Relaxed surfaces of InCs7Zn12Se16 (P1)

Miller indices refer to the conventional cell with roughly a = 11.9 Å, b = 11.7 Å, c = 9.7 Å, alpha = 53.0°, beta = 72.1°, gamma = 89.9°. A slab's termination, or an adsorbate's site, needn't be the most stable one. Unless it was free, the lattice is the bulk crystal's, which may come from another functional.

A (-111) slab (14 Cs, 2 In, 32 Se and 24 Zn atoms), relaxed in r2SCAN+rVV10 with the first 36 atoms held:
72
Lattice="9.6978 0 0 -3.3856 16.4048 0 0 0 27.658" pbc="T T F"
Zn 0.012 13.199 11.34
Zn 2.724 0.726 11.501
Zn 1.986 4.678 11.625
Se 2.447 13.498 11.993
Se 5.097 1.082 12.077
Se 4.218 5.572 12.098
Cs 7.522 3.893 12.184
Se 3.465 9.521 12.23
Se 1.187 2.489 12.279
Cs 6.804 8.159 12.296
Cs 5.893 12.29 12.282
Cs 5.101 16.185 12.256
Se 0.385 6.478 12.373
Se -0.429 10.948 12.419
Se -1.19 14.959 12.547
Zn 2.582 7.361 12.923
Zn 1.94 11.313 13.023
Zn 1.235 15.255 13.186
Zn 5.206 1.515 14.472
Zn 4.574 5.512 14.61
Zn 3.859 9.43 14.741
Se 7.664 1.808 15.163
Se 6.933 5.853 15.213
Cs -0.324 8.645 15.312
Se 6.076 10.275 15.309
Cs 0.598 4.344 15.368
Se 3.005 7.235 15.398
Se 5.324 14.341 15.39
Se 2.28 11.264 15.476
Cs -1.04 12.842 15.466
Se 4.045 3.319 15.608
Se 1.336 15.7 15.584
In 1.22 0.283 15.762
Zn 4.504 12.094 16.069
Zn 3.716 16.057 16.204
Zn 6.458 3.603 16.299
Zn 7.945 8.355 8.691
Se 0.653 8.7 8.83
Zn -2.334 12.599 8.778
Cs 3.267 11.197 8.943
Se 0.011 12.759 8.933
Se 5.602 14.101 8.883
Zn -3.21 16.292 8.853
Se 2.413 0.763 9.03
Cs 5.028 3.398 8.98
Cs 2.307 15.599 8.972
Se 8.362 1.725 9.098
Se 1.722 4.861 9.123
Se 7.371 6.178 9.256
Se 6.71 10.303 9.291
In 3.573 7.189 9.604
Zn 0.824 2.6 9.746
Zn 0.025 6.474 9.884
Zn -0.437 10.52 10.009
Zn 6.905 6.292 17.603
Zn 6.411 10.324 17.786
Zn 5.649 14.212 17.94
Se -0.147 6.558 18.383
Se -1.873 15.236 18.352
Cs 3.285 5.389 18.542
Cs 2.468 9.327 18.463
Se -0.925 10.636 18.462
Cs 1.49 13.457 18.498
Cs 4.203 1.255 18.58
Se 4.815 12.024 18.558
Se 6.539 4.068 18.713
Se 4.06 16.044 18.679
Zn -0.084 0.625 18.783
Zn -0.826 4.287 18.916
Se 5.838 8.071 18.853
Se 0.897 2.739 18.98
Zn -1.486 8.437 18.972

A (-111) slab (14 Cs, 2 In, 32 Se and 24 Zn atoms), relaxed in r2SCAN+rVV10 with the first 36 atoms held:
72
Lattice="9.6978 0 0 -3.3856 16.4048 0 0 0 27.6211" pbc="T T F"
Zn 7.856 8.436 11.322
Zn -2.473 12.433 11.46
Zn -3.188 16.352 11.591
Se 0.617 8.729 12.013
Se -0.114 12.775 12.063
Se 2.415 0.792 12.159
Se 1.663 4.857 12.24
Cs 3.248 11.265 12.218
Se 5.655 14.156 12.248
Cs 2.327 15.566 12.162
Se 8.316 1.781 12.326
Cs 4.996 3.359 12.316
Se 7.372 6.217 12.434
Se 6.696 10.241 12.458
In 3.871 7.204 12.612
Zn 0.843 2.611 12.92
Zn 0.055 6.574 13.054
Zn -0.589 10.524 13.149
Zn 0.012 13.199 14.472
Zn 2.724 0.726 14.633
Zn 1.986 4.678 14.757
Se 2.447 13.498 15.126
Se 5.097 1.082 15.209
Se 4.218 5.572 15.231
Cs 7.522 3.893 15.316
Se 1.187 2.489 15.411
Cs 6.804 8.159 15.429
Se 3.465 9.521 15.363
Cs 5.893 12.29 15.414
Cs 5.101 16.185 15.388
Se 0.385 6.478 15.505
Se -0.429 10.948 15.551
Se -1.19 14.959 15.679
Zn 2.582 7.361 16.056
Zn 1.94 11.313 16.156
Zn 1.235 15.255 16.318
Zn 6.112 3.673 8.714
Se 3.7 9.406 8.749
Se 8.493 4.024 8.794
Zn 4.627 11.571 8.823
Zn 5.407 7.862 8.906
Se 7.768 8.01 8.927
Cs 0.405 10.873 8.972
Se 6.862 12.447 8.994
Se 9.56 0.066 9.109
Cs 1.386 6.741 9.114
Se 3.082 13.373 9.123
Cs -0.222 15.018 9.069
Se 5.575 1.461 9.197
Cs 2.171 2.764 9.156
Se 4.776 5.542 9.396
Zn 5.244 14.287 9.684
Zn 7.953 1.754 9.831
Zn 7.401 5.795 10.033
Zn 4.629 1.535 17.523
Zn 4.669 5.638 17.778
Zn 3.914 9.457 17.92
In 1.017 0.292 18.417
Se 7.037 5.845 18.362
Cs 0.775 4.445 18.54
Se 3.018 7.266 18.513
Cs -0.306 8.689 18.505
Se 6.068 10.388 18.539
Se 8.037 1.776 18.57
Se 2.309 11.327 18.617
Cs -0.959 12.891 18.707
Se 5.376 14.437 18.741
Se 1.297 15.785 18.706
Zn 4.541 12.186 18.771
Zn 3.636 16.03 18.839
Se 4.156 3.391 18.866
Zn 6.549 3.609 18.862

A (110) slab (14 Cs, 2 In, 32 Se and 24 Zn atoms), relaxed in r2SCAN+rVV10 with the first 36 atoms held:
72
Lattice="9.716 0 0 -3.3775 16.3613 0 0 0 27.6715" pbc="T T F"
Zn 0.841 2.621 11.331
Zn 0.118 6.531 11.48
Zn -0.513 10.518 11.594
Se 3.264 2.934 12.013
Se 2.469 6.94 12.102
In 5.503 9.772 12.126
Cs 5.843 5.61 12.231
Se 1.688 11.336 12.184
Cs 6.746 1.723 12.313
Se -1.452 8.36 12.275
Se -2.18 12.29 12.337
Se 0.898 15.334 12.274
Se 0.387 0.385 12.444
Cs 4.257 13.878 12.353
Se -0.379 4.368 12.539
Zn 0.084 13.124 12.939
Zn 2.748 0.756 13.061
Zn 2.055 4.7 13.194
Zn 2.704 7.383 14.477
Zn 2.021 11.272 14.625
Zn 1.299 15.234 14.769
Se 5.136 7.696 15.096
Se 4.389 11.644 15.214
Cs -2.884 14.481 15.32
Se 3.521 16.092 15.326
Se 6.196 3.742 15.388
Cs -1.102 6.467 15.443
Cs -1.972 10.328 15.414
Se 0.459 13.042 15.431
Se 3.096 0.719 15.52
Cs -0.121 2.338 15.608
Se 2.27 5.109 15.593
Se 1.492 9.112 15.695
Zn 5.323 1.562 16.021
Zn 4.633 5.502 16.151
Zn 3.93 9.425 16.329
Zn 5.45 14.176 8.703
Zn 8.128 2.003 8.795
Se -1.891 14.549 8.811
Se 0.757 2.189 8.928
Se 6.391 3.538 8.865
Zn 7.297 5.719 8.879
Cs 3.082 5.068 8.978
Se -0.186 6.59 9.032
Cs 4.02 0.857 9.103
Se 5.775 7.549 9.143
Se -0.819 10.619 9.11
Se 4.901 11.975 9.221
Cs 1.507 13.286 9.184
Cs 2.56 9.21 9.332
Se 4.101 16.061 9.282
Zn 7.946 8.462 9.658
Zn -2.451 12.278 9.845
Zn -2.981 16.319 10.048
Zn 4.331 12.082 17.616
Zn 3.818 16.074 17.779
Zn 6.631 3.632 17.92
In 3.132 3.072 18.173
Se 6.957 12.353 18.422
Se 9.504 0.055 18.494
Se 5.605 1.503 18.541
Se 8.723 4.525 18.591
Se 4.914 5.478 18.614
Cs 0.7 11.198 18.627
Cs -0.219 15.277 18.618
Se 3.969 9.85 18.734
Zn 7.203 6.316 18.832
Cs 1.645 6.894 18.769
Se -1.674 8.517 18.835
Se 3.198 13.849 18.833
Zn 6.306 10.054 18.904
Zn 5.583 14.22 18.992

A (1-10) slab (14 Cs, 2 In, 32 Se and 24 Zn atoms), relaxed in r2SCAN+rVV10 with the first 32 atoms held:
72
Lattice="9.716 0 0 1.0469 12.8351 0 0 0 32.4424" pbc="T T F"
Zn 3.461 7.696 13.117
Zn 0.94 4.537 13.214
Zn 8.079 1.479 13.406
Se 8.294 3.911 13.487
Se 5.644 0.77 13.6
Se 3.837 10.12 13.698
Se 1.198 6.939 13.813
Se 5.065 6.597 14.717
Se 2.503 3.436 14.785
Se 10.334 12.802 14.899
Se 7.767 9.628 15.023
Zn 7.912 12.072 15.07
Zn 5.399 8.976 15.27
Zn 2.865 5.855 15.401
Cs 3.053 0.018 16.146
Cs 5.902 3.37 16.204
In 8.88 6.227 16.238
Cs 1.405 9.56 16.353
Zn 1.63 3.619 17.047
Zn 8.771 0.558 17.244
Zn 7.307 10.274 17.421
Se 7.457 12.714 17.483
Se 4.87 9.591 17.6
Se 1.926 6.09 17.651
Se 9.119 2.959 17.773
Se 3.206 2.571 18.703
Se 1.63 12.264 18.833
Se 8.513 8.72 18.867
Se 5.847 5.635 19.008
Zn 6.081 8.051 19.049
Zn 3.495 4.944 19.283
Zn 0.983 1.853 19.431
Cs 9.346 11.507 8.271
Cs 4.132 4.658 8.381
Se 10.129 7.967 9.042
Se 4.786 1.277 9.471
Se 7.573 4.765 9.469
Zn 5.154 11.9 9.536
Zn 9.726 5.741 9.693
Zn 2.539 8.537 9.728
Se 2.991 10.936 9.715
Se 6.881 10.604 10.667
Se 1.426 4.114 10.814
Se 4.304 7.423 10.827
Se 8.553 0.847 11.033
Zn 8.702 3.292 10.975
Zn 6.162 0.251 11.235
Zn 4.707 9.846 11.446
Cs 4.974 3.983 12.129
Cs 2.166 0.835 12.212
Cs 7.607 7.27 12.191
Cs 10.137 10.317 12.331
Cs 9.18 5.525 20.325
Cs 2.272 8.78 20.265
Cs 5.042 12.052 20.339
Cs 6.517 2.225 20.423
Zn 10.479 12.488 21.106
Zn 8.004 9.358 21.194
Zn 5.395 6.262 21.381
Se 5.612 8.716 21.482
Se 2.978 5.531 21.641
Se 9.796 2.119 21.688
Se 8.281 11.737 21.858
Zn 1.86 1.016 22.82
Zn 4.332 3.914 22.824
Se 2.422 11.447 22.806
Se 9.401 8.183 22.924
Zn 9.971 10.483 23.038
Se 6.547 4.934 23.053
Se 3.972 1.71 23.468
In 6.657 7.79 24.123
Cs 0.439 4.751 24.167

A (111) slab (14 Cs, 2 In, 32 Se and 24 Zn atoms), relaxed in r2SCAN+rVV10 with the first 33 atoms held:
72
Lattice="9.6978 0 0 1.0107 12.823 0 0 0 32.4926" pbc="T T F"
Cs 3.983 9.885 12.415
Zn 4.228 4.07 12.998
Zn 1.664 0.929 13.156
Zn 9.844 10.649 13.327
Se 8.993 0.264 13.393
Se 7.431 9.915 13.467
Se 4.572 6.487 13.615
Se 2.004 3.322 13.693
Se 5.8 2.962 14.629
Se 4.2 12.617 14.753
Se 1.352 9.177 14.859
Se 8.483 6.008 14.954
Zn 8.591 8.442 15.009
Zn 6.109 5.373 15.188
Zn 3.583 2.236 15.343
Cs 7.539 12.41 16.1
Cs 9.098 2.639 16.227
Cs 2.174 5.923 16.266
In 4.606 9.46 16.473
Zn 2.306 0.042 17.007
Zn 0.79 9.767 17.179
Zn 8.006 6.649 17.363
Se 8.107 9.088 17.405
Se 5.581 5.963 17.525
Se 2.729 2.442 17.626
Se 1.119 12.149 17.763
Se 4.953 11.699 18.596
Se 2.398 8.626 18.699
Se 9.218 5.129 18.846
Se 6.657 1.984 18.943
Zn 6.784 4.429 19.008
Zn 4.298 1.325 19.157
Zn 2.721 11.056 19.377
Cs 2.95 10.619 8.279
In 7.851 3.895 8.434
Se 1.107 4.332 9.223
Se 8.427 1.186 9.321
Zn 5.941 8.161 9.452
Se 6.389 10.428 9.458
Se 3.736 7.299 9.643
Zn 0.94 2.063 9.719
Zn 3.32 4.932 9.651
Se 7.672 6.874 10.527
Se 5.108 3.792 10.701
Se 2.21 0.364 10.801
Se 10.297 10.081 10.921
Zn 10.454 12.518 10.985
Zn 7.926 9.4 11.066
Zn 5.5 6.203 11.38
Cs 5.682 0.357 11.719
Cs 1.14 6.758 12.144
Cs 8.372 3.632 12.258
Cs 2.995 5.108 20.034
Cs 5.818 8.322 20.219
Cs 8.254 11.466 20.182
Cs 0.249 1.881 20.603
Zn 1.512 8.858 20.972
Zn 8.741 5.603 21.246
Zn 6.208 2.552 21.369
Se 6.356 5.004 21.418
Se 3.741 1.783 21.524
Se 1.883 11.275 21.659
Se 9.028 8.137 21.763
Zn 5.08 0.175 22.71
Zn 3.675 10.152 22.71
Se 3.22 7.772 22.752
Se 0.564 4.593 22.906
Zn 1.04 6.845 22.866
Se 7.203 1.18 23.077
Se 5.826 10.738 23.264
Cs 4.058 4.329 24.021
Cs 9.16 10.808 24.269
